Relaxed structures from a DFT study of Si at the coincidence interface of Ir(111) with N-terminated TiN(111)

They can include metastable forms and reference structures, such as a clean host or a free molecule. Learned potentials proposed many of the starting structures, and made any amorphous part.

A slab (Ir93N52SiTi39), relaxed in r2SCAN with the first 42 atoms held:
185
Lattice="10.8748 0 0 -5.4374 9.4178 0 0 0 32.82" pbc="T T F"
Ti 7.55 0.943 12.436
Ti 2.505 2.425 12.401
Ti 5.468 3.04 12.425
Ti 3.389 5.272 12.439
Ti 1.255 7.512 12.445
Ti 4.16 8.182 12.442
Ti -3.866 8.955 12.449
Ti 4.538 0.226 12.466
Ti -0.409 1.743 12.467
Ti 8.428 3.881 12.514
Ti 0.479 4.67 12.451
Ti 6.262 5.952 12.511
Ti -1.74 6.808 12.533
N 2.851 0.74 13.329
N 0.884 2.955 13.33
N 3.794 3.553 13.324
N 10.812 0.065 13.394
N 5.825 1.366 13.387
N 6.695 4.219 13.409
N -1.159 5.136 13.415
N 1.765 5.807 13.392
N 4.616 6.474 13.442
N -3.465 7.292 13.416
N -0.461 7.974 13.44
N 8.801 2.199 13.454
N 2.506 8.688 13.609
Ir -0.15 0.739 15.307
Ir 2.589 0.84 15.314
Ir 7.947 0.832 15.347
Ir 5.299 0.951 15.302
Ir -1.645 3.09 15.284
Ir 1.109 3.146 15.314
Ir 3.842 3.274 15.309
Ir 6.533 3.368 15.304
Ir -0.319 5.431 15.304
Ir 2.393 5.567 15.305
Ir 5.172 5.687 15.282
Ir -4.112 7.881 15.308
Ir -1.414 7.909 15.284
Ir 1.184 7.924 15.351
Ir 3.858 7.929 15.352
Ir -2.922 5.562 15.462
Si -2.09 8.433 5.384
N 2.969 0.532 6.415
N -3.214 7.359 6.427
N -0.594 8.007 6.428
N 5.849 1.434 6.494
N 8.782 2.17 6.507
N 0.845 2.864 6.491
N 3.77 3.59 6.489
N 6.716 4.361 6.5
N -1.255 5.076 6.503
N 1.654 5.801 6.495
N 4.628 6.525 6.499
N 2.48 8.691 6.495
N 5.444 9.403 6.495
Ti 1.264 1.177 7.228
Ti 4.179 1.9 7.22
Ti 2.092 4.094 7.234
Ti 5.025 4.824 7.246
Ti 2.935 7 7.243
Ti 5.879 7.734 7.243
Ti 0.811 9.167 7.241
Ti 9.183 0.476 7.259
Ti 7.11 2.662 7.263
Ti -0.831 3.361 7.263
Ti -2.909 5.561 7.253
Ti -0.009 6.27 7.252
Ti -2.086 8.432 7.796
N 2.517 2.386 8.742
N 3.35 5.305 8.747
N 4.61 0.24 8.793
N 7.536 0.958 8.757
N -0.417 1.694 8.754
N 5.448 3.139 8.754
N 8.362 3.866 8.773
N 0.416 4.587 8.755
N 6.297 6.044 8.769
N -1.679 6.739 8.817
N 1.231 7.487 8.756
N 4.176 8.203 8.755
N -3.785 8.926 8.8
Ti 0.004 0.016 9.897
Ti 5.834 1.379 9.902
Ti 8.75 2.165 9.92
Ti 0.801 2.931 9.873
Ti 3.78 3.624 9.863
Ti 6.686 4.313 9.906
Ti -1.266 5.105 9.932
Ti 1.715 5.806 9.897
Ti 4.608 6.535 9.915
Ti 2.532 8.685 9.902
Ti 2.9 0.758 9.958
Ti -3.394 7.205 10.008
Ti -0.366 7.936 9.997
N 9.179 0.479 11.13
N 1.226 1.223 11.096
N 4.188 1.929 11.09
N 7.129 2.642 11.118
N -0.835 3.37 11.109
N 2.101 4.11 11.069
N 5.024 4.818 11.098
N 0.024 6.276 11.143
N 2.934 7.006 11.127
N 5.82 7.728 11.139
N -2.102 8.444 11.145
N 0.856 9.171 11.149
N -2.931 5.537 11.173
Ir 1.195 0.067 17.503
Ir 3.901 0.079 17.518
Ir 6.591 0.083 17.528
Ir 9.326 0.064 17.527
Ir -0.204 2.394 17.505
Ir 2.516 2.42 17.496
Ir 7.919 2.41 17.497
Ir 5.213 2.456 17.503
Ir -1.57 4.727 17.541
Ir 1.135 4.745 17.503
Ir 3.849 4.79 17.509
Ir 6.552 4.806 17.538
Ir -2.876 7.148 17.547
Ir -0.175 7.114 17.514
Ir 2.506 7.118 17.531
Ir 5.237 7.163 17.499
Ir 1.156 1.637 19.725
Ir 3.873 1.646 19.742
Ir 6.591 1.646 19.716
Ir 9.309 1.633 19.723
Ir -0.21 3.986 19.728
Ir 2.51 3.988 19.735
Ir 5.234 3.997 19.745
Ir 7.948 3.988 19.731
Ir -1.568 6.343 19.748
Ir 1.158 6.338 19.734
Ir 6.588 6.345 19.732
Ir 3.871 6.351 19.733
Ir -2.92 8.693 19.741
Ir -0.189 8.707 19.741
Ir 2.519 8.698 19.721
Ir 5.239 8.7 19.714
Ir -4.278 7.92 21.947
Ir -0.209 0.852 21.95
Ir 2.512 0.86 21.963
Ir 5.243 0.852 21.958
Ir 7.955 0.852 21.954
Ir -1.569 3.203 21.956
Ir 1.163 3.204 21.955
Ir 3.874 3.2 21.972
Ir 6.58 3.211 21.953
Ir -0.2 5.548 21.962
Ir -2.922 5.56 21.962
Ir 2.514 5.568 21.966
Ir 5.235 5.562 21.972
Ir -1.564 7.91 21.977
Ir 1.165 7.919 21.963
Ir 3.878 7.908 21.953
Ir 1.132 0.065 24.147
Ir 3.891 0.069 24.145
Ir 1.174 4.784 24.147
Ir -2.926 7.13 24.139
Ir -0.192 7.14 24.143
Ir 6.608 0.077 24.161
Ir 9.312 0.072 24.176
Ir -0.237 2.404 24.189
Ir 2.531 2.43 24.16
Ir 7.952 2.42 24.18
Ir 5.228 2.465 24.198
Ir -1.58 4.757 24.152
Ir 3.879 4.781 24.199
Ir 6.541 4.772 24.197
Ir 2.55 7.107 24.193
Ir 5.206 7.092 24.191
Ir 1.174 1.6 26.3
Ir 3.845 1.604 26.306
Ir 6.618 1.667 26.287
Ir 2.385 3.916 26.294
Ir -0.227 4.027 26.299
Ir 7.923 3.958 26.29
Ir -1.55 6.345 26.325
Ir 1.113 6.336 26.303
Ir 6.707 6.416 26.292
Ir -2.915 8.71 26.328
Ir -0.168 8.719 26.328
Ir 2.554 8.705 26.285
Ir 5.191 8.693 26.289

A slab (Ir92N52SiTi39), relaxed in r2SCAN with the first 42 atoms held:
184
Lattice="10.8748 0 0 -5.4374 9.4178 0 0 0 32.82" pbc="T T F"
Ti 7.55 0.943 12.436
Ti 2.505 2.425 12.401
Ti 5.468 3.04 12.425
Ti 3.389 5.272 12.439
Ti 1.255 7.512 12.445
Ti 4.16 8.182 12.442
Ti -3.866 8.955 12.449
Ti 4.538 0.226 12.466
Ti -0.409 1.743 12.467
Ti 8.428 3.881 12.514
Ti 0.479 4.67 12.451
Ti 6.262 5.952 12.511
Ti -1.74 6.808 12.533
N 2.851 0.74 13.329
N 0.884 2.955 13.33
N 3.794 3.553 13.324
N 10.812 0.065 13.394
N 5.825 1.366 13.387
N 6.695 4.219 13.409
N -1.159 5.136 13.415
N 1.765 5.807 13.392
N 4.616 6.474 13.442
N -3.465 7.292 13.416
N -0.461 7.974 13.44
N 8.801 2.199 13.454
N 2.506 8.688 13.609
Ir -0.15 0.739 15.307
Ir 2.589 0.84 15.314
Ir 7.947 0.832 15.347
Ir 5.299 0.951 15.302
Ir -1.645 3.09 15.284
Ir 1.109 3.146 15.314
Ir 3.842 3.274 15.309
Ir 6.533 3.368 15.304
Ir -0.319 5.431 15.304
Ir 2.393 5.567 15.305
Ir 5.172 5.687 15.282
Ir -4.112 7.881 15.308
Ir -1.414 7.909 15.284
Ir 1.184 7.924 15.351
Ir 3.858 7.929 15.352
Ir -2.922 5.562 15.462
N 2.924 0.715 6.504
N 5.856 1.442 6.509
N 8.78 2.173 6.516
N 0.831 2.898 6.504
N 3.767 3.619 6.501
N 6.695 4.344 6.517
N -1.259 5.071 6.519
N 1.67 5.795 6.51
N 4.604 6.517 6.514
N -3.349 7.237 6.519
N -0.423 7.96 6.517
N 2.508 8.689 6.512
N 5.433 9.413 6.512
Ti 1.252 1.207 7.239
Ti 4.179 1.926 7.235
Ti 2.092 4.101 7.236
Ti 5.02 4.828 7.249
Ti 2.93 7 7.25
Ti 9.197 0.482 7.252
Ti 7.103 2.653 7.256
Ti -0.842 3.379 7.256
Ti -2.93 5.551 7.268
Ti 0 6.269 7.261
Ti 5.858 7.729 7.259
Ti -2.092 8.445 7.256
Ti 0.833 9.167 7.252
N 4.594 0.233 8.787
N 7.529 0.961 8.792
N -0.42 1.693 8.787
N 2.507 2.41 8.777
N 5.444 3.137 8.788
N 8.366 3.868 8.808
N 0.41 4.591 8.793
N 3.349 5.306 8.783
N 6.28 6.03 8.807
N -1.682 6.755 8.812
N 1.251 7.483 8.794
N 4.181 8.206 8.792
N -3.767 8.923 8.794
Ti 10.839 0.026 9.909
Ti 2.919 0.706 9.874
Ti 5.848 1.399 9.902
Ti 8.749 2.167 9.927
Ti 0.818 2.911 9.877
Ti 3.781 3.62 9.865
Ti 6.694 4.334 9.919
Ti -1.253 5.076 9.927
Ti 1.711 5.805 9.905
Ti 4.616 6.544 9.922
Ti -3.357 7.245 9.926
Ti -0.402 7.939 9.931
Ti 2.511 8.685 9.913
N 9.193 0.479 11.139
N 1.239 1.211 11.084
N 4.181 1.914 11.078
N 7.115 2.635 11.124
N -0.84 3.385 11.118
N 2.102 4.109 11.08
N 5.026 4.821 11.108
N 0.012 6.288 11.13
N 2.931 7.006 11.136
N 5.836 7.729 11.127
N -2.102 8.445 11.119
N 0.84 9.166 11.138
N -2.93 5.551 11.16
Ir 1.196 0.067 17.503
Ir 3.902 0.08 17.517
Ir 6.589 0.085 17.529
Ir 9.327 0.064 17.526
Ir -0.204 2.392 17.504
Ir 2.518 2.422 17.495
Ir 7.92 2.41 17.499
Ir 5.213 2.456 17.511
Ir -1.57 4.726 17.542
Ir 1.135 4.745 17.504
Ir 3.85 4.789 17.509
Ir 6.554 4.803 17.537
Ir -2.875 7.149 17.546
Ir -0.175 7.113 17.514
Ir 2.508 7.117 17.53
Ir 5.24 7.163 17.501
Ir 1.156 1.637 19.724
Ir 3.874 1.647 19.744
Ir 6.598 1.642 19.725
Ir 9.313 1.631 19.723
Ir -0.209 3.985 19.728
Ir 2.509 3.987 19.735
Ir 5.236 4.001 19.748
Ir 7.953 3.989 19.731
Ir -1.566 6.343 19.748
Ir 1.16 6.337 19.734
Ir 6.591 6.348 19.728
Ir 3.872 6.353 19.731
Ir -2.919 8.692 19.739
Ir -0.186 8.704 19.74
Ir 2.521 8.697 19.718
Ir 5.239 8.7 19.719
Ir 2.529 0.869 21.937
Ir 7.946 0.857 21.947
Ir -4.277 7.924 21.948
Ir 5.245 0.848 21.963
Ir -0.212 0.85 21.957
Ir -1.573 3.2 21.957
Ir 1.16 3.201 21.955
Ir 3.87 3.202 21.979
Ir 6.582 3.211 21.958
Ir -0.2 5.547 21.961
Ir 5.237 5.548 21.952
Ir -2.924 5.559 21.962
Ir 2.517 5.566 21.965
Ir -1.562 7.912 21.974
Ir 1.168 7.919 21.965
Ir 3.878 7.903 21.961
Ir 1.127 0.072 24.143
Ir 3.889 0.078 24.131
Ir 1.175 4.782 24.142
Ir -2.925 7.134 24.142
Ir -0.193 7.138 24.138
Ir 6.62 0.081 24.169
Ir 9.308 0.051 24.183
Ir -0.246 2.395 24.195
Ir 2.518 2.419 24.166
Ir 7.952 2.42 24.182
Ir 5.229 2.474 24.195
Ir -1.58 4.755 24.154
Ir 3.881 4.787 24.197
Ir 6.533 4.789 24.207
Ir 2.559 7.103 24.196
Ir 5.229 7.109 24.187
Si 5.289 8.668 26.191
Ir 1.201 1.597 26.309
Ir 3.86 1.623 26.305
Ir 6.614 1.692 26.293
Ir 2.376 3.924 26.292
Ir -0.231 4.017 26.299
Ir 7.914 3.959 26.292
Ir -1.544 6.336 26.328
Ir 1.118 6.331 26.301
Ir 6.709 6.434 26.297
Ir -2.857 8.714 26.325
Ir -0.192 8.722 26.323
Ir 2.459 8.682 26.292

A slab (Ir92N52SiTi39), relaxed in r2SCAN with the first 42 atoms held:
184
Lattice="10.8748 0 0 -5.4374 9.4178 0 0 0 32.82" pbc="T T F"
Ti 7.55 0.943 12.436
Ti 2.505 2.425 12.401
Ti 5.468 3.04 12.425
Ti 3.389 5.272 12.439
Ti 1.255 7.512 12.445
Ti 4.16 8.182 12.442
Ti -3.866 8.955 12.449
Ti 4.538 0.226 12.466
Ti -0.409 1.743 12.467
Ti 8.428 3.881 12.514
Ti 0.479 4.67 12.451
Ti 6.262 5.952 12.511
Ti -1.74 6.808 12.533
N 2.851 0.74 13.329
N 0.884 2.955 13.33
N 3.794 3.553 13.324
N 10.812 0.065 13.394
N 5.825 1.366 13.387
N 6.695 4.219 13.409
N -1.159 5.136 13.415
N 1.765 5.807 13.392
N 4.616 6.474 13.442
N -3.465 7.292 13.416
N -0.461 7.974 13.44
N 8.801 2.199 13.454
N 2.506 8.688 13.609
Ir -0.15 0.739 15.307
Ir 2.589 0.84 15.314
Ir 7.947 0.832 15.347
Ir 5.299 0.951 15.302
Ir -1.645 3.09 15.284
Ir 1.109 3.146 15.314
Ir 3.842 3.274 15.309
Ir 6.533 3.368 15.304
Ir -0.319 5.431 15.304
Ir 2.393 5.567 15.305
Ir 5.172 5.687 15.282
Ir -4.112 7.881 15.308
Ir -1.414 7.909 15.284
Ir 1.184 7.924 15.351
Ir 3.858 7.929 15.352
Ir -2.922 5.562 15.462
N 2.924 0.715 6.504
N 5.857 1.442 6.509
N 8.78 2.173 6.516
N 0.831 2.898 6.504
N 3.767 3.619 6.501
N 6.696 4.344 6.516
N -1.259 5.071 6.519
N 1.671 5.795 6.51
N 4.605 6.517 6.514
N -3.348 7.237 6.519
N -0.422 7.96 6.517
N 2.508 8.689 6.511
N 5.434 9.413 6.512
Ti 1.253 1.207 7.239
Ti 4.179 1.926 7.234
Ti 2.092 4.101 7.236
Ti 5.02 4.828 7.249
Ti 2.931 7 7.25
Ti 9.197 0.482 7.252
Ti 7.103 2.653 7.256
Ti -0.842 3.379 7.256
Ti -2.929 5.551 7.268
Ti 0 6.269 7.261
Ti 5.859 7.729 7.259
Ti -2.092 8.445 7.256
Ti 0.834 9.167 7.251
N 4.594 0.233 8.787
N 7.529 0.961 8.792
N -0.42 1.693 8.787
N 2.508 2.41 8.778
N 5.444 3.137 8.788
N 8.366 3.868 8.808
N 0.41 4.591 8.793
N 3.35 5.306 8.783
N 6.28 6.029 8.807
N -1.682 6.755 8.811
N 1.251 7.483 8.793
N 4.181 8.206 8.792
N -3.767 8.923 8.794
Ti 10.839 0.026 9.909
Ti 2.919 0.706 9.874
Ti 5.848 1.399 9.902
Ti 8.75 2.166 9.926
Ti 0.819 2.911 9.877
Ti 3.781 3.62 9.865
Ti 6.694 4.333 9.918
Ti -1.253 5.076 9.928
Ti 1.711 5.804 9.904
Ti 4.616 6.544 9.922
Ti -3.357 7.244 9.926
Ti -0.402 7.938 9.931
Ti 2.51 8.685 9.913
N 9.194 0.479 11.139
N 1.239 1.21 11.084
N 4.181 1.914 11.078
N 7.115 2.634 11.124
N -0.839 3.384 11.119
N 2.102 4.109 11.08
N 5.026 4.821 11.108
N 0.012 6.288 11.13
N 2.931 7.006 11.136
N 5.836 7.729 11.127
N -2.102 8.445 11.119
N 0.84 9.166 11.138
N -2.93 5.551 11.16
Ir 1.193 0.066 17.504
Ir 3.902 0.078 17.515
Ir 6.594 0.081 17.531
Ir 9.323 0.064 17.537
Ir -0.206 2.392 17.504
Ir 2.516 2.42 17.494
Ir 7.92 2.407 17.496
Ir 5.214 2.454 17.503
Ir -1.571 4.727 17.54
Ir 1.135 4.744 17.502
Ir 3.849 4.792 17.508
Ir 6.552 4.806 17.537
Ir -2.875 7.149 17.544
Ir -0.174 7.112 17.513
Ir 2.509 7.117 17.533
Ir 5.237 7.163 17.501
Ir 1.156 1.638 19.723
Ir 3.873 1.648 19.74
Ir 6.591 1.647 19.715
Ir 9.309 1.636 19.729
Ir -0.208 3.987 19.724
Ir 2.511 3.986 19.734
Ir 5.235 3.997 19.741
Ir 7.948 3.991 19.728
Ir 1.156 6.334 19.735
Ir 3.875 6.344 19.739
Ir 6.589 6.345 19.73
Ir -2.918 8.694 19.738
Ir -0.189 8.708 19.735
Ir 2.523 8.692 19.734
Ir 5.245 8.698 19.721
Ir -1.569 6.343 19.751
Ir -1.571 3.187 21.94
Ir 6.583 3.209 21.949
Ir -4.281 7.928 21.94
Ir 1.176 7.921 21.946
Ir 7.951 0.85 21.965
Ir -0.209 0.851 21.955
Ir 2.509 0.864 21.962
Ir 5.244 0.851 21.96
Ir 1.158 3.206 21.956
Ir 3.876 3.201 21.971
Ir -2.921 5.558 21.959
Ir -0.2 5.552 21.961
Ir 2.512 5.569 21.969
Ir 5.242 5.56 21.982
Ir -1.555 7.92 21.966
Ir 3.882 7.903 21.962
Ir 1.123 0.057 24.149
Ir 3.885 0.072 24.141
Ir -1.578 4.766 24.142
Ir -2.929 7.128 24.111
Ir 6.598 0.054 24.157
Ir 9.313 0.063 24.194
Ir -0.249 2.411 24.181
Ir 2.528 2.442 24.156
Ir 7.949 2.408 24.163
Ir 5.236 2.473 24.196
Ir 1.162 4.788 24.157
Ir 3.88 4.788 24.193
Ir 6.551 4.784 24.227
Ir -0.234 7.128 24.158
Ir 2.544 7.106 24.19
Ir 5.227 7.093 24.196
Ir 1.196 1.602 26.3
Ir 3.858 1.64 26.303
Ir 6.62 1.652 26.282
Ir 2.355 3.931 26.3
Ir 7.967 3.865 26.316
Ir -0.286 4.027 26.308
Ir 1.12 6.328 26.32
Si -1.377 6.395 26.309
Ir -0.208 8.737 26.335
Ir 2.542 8.676 26.289
Ir 5.196 8.691 26.283
Ir -2.926 8.783 26.328
Ir 7.068 6.318 26.364

A slab (Ir93N52SiTi39), relaxed in r2SCAN with the first 42 atoms held:
185
Lattice="10.8748 0 0 -5.4374 9.4178 0 0 0 32.82" pbc="T T F"
Ti 7.55 0.943 12.436
Ti 2.505 2.425 12.401
Ti 5.468 3.04 12.425
Ti 3.389 5.272 12.439
Ti 1.255 7.512 12.445
Ti 4.16 8.182 12.442
Ti -3.866 8.955 12.449
Ti 4.538 0.226 12.466
Ti -0.409 1.743 12.467
Ti 8.428 3.881 12.514
Ti 0.479 4.67 12.451
Ti 6.262 5.952 12.511
Ti -1.74 6.808 12.533
N 2.851 0.74 13.329
N 0.884 2.955 13.33
N 3.794 3.553 13.324
N 10.812 0.065 13.394
N 5.825 1.366 13.387
N 6.695 4.219 13.409
N -1.159 5.136 13.415
N 1.765 5.807 13.392
N 4.616 6.474 13.442
N -3.465 7.292 13.416
N -0.461 7.974 13.44
N 8.801 2.199 13.454
N 2.506 8.688 13.609
Ir -0.15 0.739 15.307
Ir 2.589 0.84 15.314
Ir 7.947 0.832 15.347
Ir 5.299 0.951 15.302
Ir -1.645 3.09 15.284
Ir 1.109 3.146 15.314
Ir 3.842 3.274 15.309
Ir 6.533 3.368 15.304
Ir -0.319 5.431 15.304
Ir 2.393 5.567 15.305
Ir 5.172 5.687 15.282
Ir -4.112 7.881 15.308
Ir -1.414 7.909 15.284
Ir 1.184 7.924 15.351
Ir 3.858 7.929 15.352
Ir -2.922 5.562 15.462
N 2.925 0.716 6.503
N 5.857 1.442 6.509
N 8.781 2.174 6.515
N 0.832 2.898 6.503
N 3.768 3.619 6.5
N 6.696 4.344 6.516
N -1.258 5.071 6.519
N 1.671 5.795 6.51
N 4.605 6.518 6.514
N -3.348 7.238 6.519
N -0.422 7.961 6.516
N 2.509 8.69 6.512
N 5.434 9.414 6.511
Ti 1.253 1.207 7.238
Ti 4.18 1.926 7.234
Ti 2.092 4.101 7.235
Ti 5.021 4.828 7.249
Ti 2.932 7 7.25
Ti 9.198 0.483 7.252
Ti 7.104 2.654 7.256
Ti -0.841 3.379 7.255
Ti -2.928 5.551 7.267
Ti 0.001 6.27 7.261
Ti 5.859 7.729 7.258
Ti -2.091 8.445 7.256
Ti 0.834 9.167 7.251
N 4.594 0.233 8.786
N 7.529 0.962 8.792
N -0.42 1.693 8.786
N 2.508 2.411 8.777
N 5.444 3.137 8.787
N 8.366 3.869 8.807
N 0.41 4.591 8.793
N 3.35 5.306 8.782
N 6.28 6.03 8.807
N -1.681 6.755 8.811
N 1.252 7.483 8.793
N 4.181 8.205 8.791
N -3.766 8.923 8.793
Ti 10.839 0.026 9.909
Ti 2.92 0.706 9.874
Ti 5.849 1.399 9.902
Ti 8.75 2.166 9.927
Ti 0.819 2.911 9.877
Ti 3.782 3.62 9.865
Ti 6.695 4.333 9.918
Ti -1.253 5.077 9.928
Ti 1.712 5.805 9.905
Ti 4.616 6.544 9.922
Ti -3.357 7.245 9.926
Ti -0.401 7.939 9.931
Ti 2.51 8.685 9.914
N 9.194 0.479 11.138
N 1.239 1.211 11.084
N 4.182 1.914 11.077
N 7.115 2.635 11.123
N -0.839 3.385 11.118
N 2.102 4.109 11.08
N 5.026 4.821 11.108
N 0.012 6.288 11.129
N 2.932 7.006 11.136
N 5.836 7.729 11.126
N -2.101 8.445 11.119
N 0.84 9.166 11.138
N -2.929 5.551 11.159
Ir 1.197 0.066 17.503
Ir 3.902 0.079 17.517
Ir 6.59 0.081 17.527
Ir 9.327 0.065 17.526
Ir -0.203 2.393 17.508
Ir 2.517 2.421 17.495
Ir 7.92 2.41 17.502
Ir 5.214 2.455 17.502
Ir -1.57 4.729 17.545
Ir 1.136 4.746 17.504
Ir 3.849 4.791 17.507
Ir 6.553 4.806 17.538
Ir -2.875 7.148 17.547
Ir -0.174 7.114 17.514
Ir 2.508 7.117 17.53
Ir 5.239 7.163 17.498
Ir 1.161 1.634 19.722
Ir 3.873 1.644 19.743
Ir 6.589 1.643 19.715
Ir 9.31 1.63 19.723
Ir -0.208 3.988 19.728
Ir 2.512 3.988 19.735
Ir 5.234 3.996 19.742
Ir 7.948 3.991 19.731
Ir -1.566 6.348 19.748
Ir 1.16 6.339 19.735
Ir 6.588 6.345 19.732
Ir 3.872 6.351 19.733
Ir -2.919 8.693 19.741
Ir -0.19 8.708 19.744
Ir 2.519 8.697 19.72
Ir 5.239 8.698 19.714
Ir -0.211 0.854 21.944
Ir 1.158 3.209 21.949
Ir 6.586 3.213 21.947
Ir 2.51 0.862 21.963
Ir 5.246 0.855 21.959
Ir 7.958 0.852 21.95
Ir -1.569 3.205 21.966
Ir 3.874 3.2 21.97
Ir -0.201 5.548 21.959
Ir -2.922 5.56 21.959
Ir 2.513 5.567 21.969
Ir 5.238 5.562 21.971
Ir -4.276 7.92 21.95
Ir -1.563 7.907 21.978
Ir 1.163 7.919 21.965
Ir 3.878 7.91 21.954
Ir 1.15 0.073 24.149
Ir -1.579 4.767 24.149
Ir 1.179 4.784 24.148
Ir -2.913 7.142 24.147
Ir 3.892 0.072 24.157
Ir 6.597 0.087 24.164
Ir 9.316 0.07 24.166
Ir -0.233 2.398 24.181
Ir 2.531 2.411 24.154
Ir 5.235 2.449 24.196
Ir 7.954 2.414 24.174
Ir 3.882 4.776 24.191
Ir 6.542 4.77 24.191
Ir 2.549 7.11 24.194
Ir 5.211 7.092 24.186
Ir -0.203 7.153 24.152
Ir 1.136 1.616 26.29
Ir 6.655 1.682 26.292
Ir 2.385 3.92 26.293
Ir -0.224 4.018 26.294
Ir 7.912 3.951 26.284
Ir -1.555 6.31 26.325
Ir 1.114 6.303 26.303
Ir 6.694 6.379 26.291
Ir 2.593 8.72 26.284
Ir 5.176 8.688 26.285
Ir 3.862 1.744 26.354
Ir -3.004 8.669 26.407
Ir -0.06 8.653 26.401
Si 3.932 0.106 28.002
